Relaxed structures from a DFT study of the reaction NO* → N* + O* on Ir(111) precovered with 9.7 O per nm²

They can include metastable forms and reference structures, such as a clean host or a free molecule. Learned potentials proposed many of the starting structures, and made any amorphous part.

A slab (Ir96O10), relaxed in rev-vdW-DF2 with the first 64 atoms held:
106
Lattice="10.9144 0 0 -5.4572 9.4522 0 0 0 27.5" pbc="T T F"
Ir 1.364 0.788 6
Ir 4.093 0.788 6
Ir 6.822 0.788 6
Ir 9.55 0.788 6
Ir 0 3.151 6
Ir 2.729 3.151 6
Ir 5.457 3.151 6
Ir 8.186 3.151 6
Ir -1.364 5.514 6
Ir 1.364 5.514 6
Ir 4.093 5.514 6
Ir 6.822 5.514 6
Ir -2.729 7.877 6
Ir 0 7.877 6
Ir 2.729 7.877 6
Ir 5.457 7.877 6
Ir 0 0 8.228
Ir 2.729 0 8.228
Ir 5.457 0 8.228
Ir 8.186 0 8.228
Ir -1.364 2.363 8.228
Ir 1.364 2.363 8.228
Ir 4.093 2.363 8.228
Ir 6.822 2.363 8.228
Ir -2.729 4.726 8.228
Ir 0 4.726 8.228
Ir 2.729 4.726 8.228
Ir 5.457 4.726 8.228
Ir -4.093 7.089 8.228
Ir -1.364 7.089 8.228
Ir 1.364 7.089 8.228
Ir 4.093 7.089 8.228
Ir 0 1.575 10.456
Ir 2.729 1.575 10.456
Ir 5.457 1.575 10.456
Ir 8.186 1.575 10.456
Ir -1.364 3.938 10.456
Ir 1.364 3.938 10.456
Ir 4.093 3.938 10.456
Ir 6.822 3.938 10.456
Ir -2.729 6.301 10.456
Ir 0 6.301 10.456
Ir 2.729 6.301 10.456
Ir 5.457 6.301 10.456
Ir -4.093 8.665 10.456
Ir -1.364 8.665 10.456
Ir 1.364 8.665 10.456
Ir 4.093 8.665 10.456
Ir 1.364 0.788 12.684
Ir 4.093 0.788 12.684
Ir 6.822 0.788 12.684
Ir 9.55 0.788 12.684
Ir 0 3.151 12.684
Ir 2.729 3.151 12.684
Ir 5.457 3.151 12.684
Ir 8.186 3.151 12.684
Ir -1.364 5.514 12.684
Ir 1.364 5.514 12.684
Ir 4.093 5.514 12.684
Ir 6.822 5.514 12.684
Ir -2.729 7.877 12.684
Ir 0 7.877 12.684
Ir 2.729 7.877 12.684
Ir 5.457 7.877 12.684
Ir 0.019 0.011 14.91
Ir 2.745 0.01 14.912
Ir 5.445 0.01 14.911
Ir 4.095 2.341 14.913
Ir 1.361 2.381 14.89
Ir 6.824 2.384 14.877
Ir 9.547 2.353 14.913
Ir -2.727 4.725 14.941
Ir 0.017 4.737 14.918
Ir 2.731 4.704 14.921
Ir 5.439 4.713 14.887
Ir -4.081 7.099 14.905
Ir -1.364 7.068 14.912
Ir 1.352 7.1 14.915
Ir 4.092 7.067 14.889
Ir 2.714 9.44 14.883
Ir 4.096 8.611 17.046
Ir 8.207 1.544 17.087
Ir 2.819 6.348 17.123
Ir 5.372 6.327 17.118
Ir -4.16 8.646 17.145
Ir -0.077 1.505 17.17
Ir 2.77 1.546 17.178
Ir 5.457 1.544 17.174
Ir -1.433 3.817 17.155
Ir 6.838 3.915 17.159
Ir 4.111 3.978 17.168
Ir -2.76 6.325 17.193
Ir 0.049 6.314 17.228
Ir 1.45 8.673 17.159
Ir -1.355 8.757 17.173
Ir 1.376 3.92 17.251
O 1.308 0.752 18.431
O 5.482 3.147 18.443
O -1.387 5.419 18.384
O 6.699 5.555 18.418
O -2.754 7.931 18.427
O 0.033 7.952 18.437
O 6.937 0.804 18.459
O -0.088 3.068 18.466
O 2.79 3.123 18.465
O 1.524 5.607 18.461
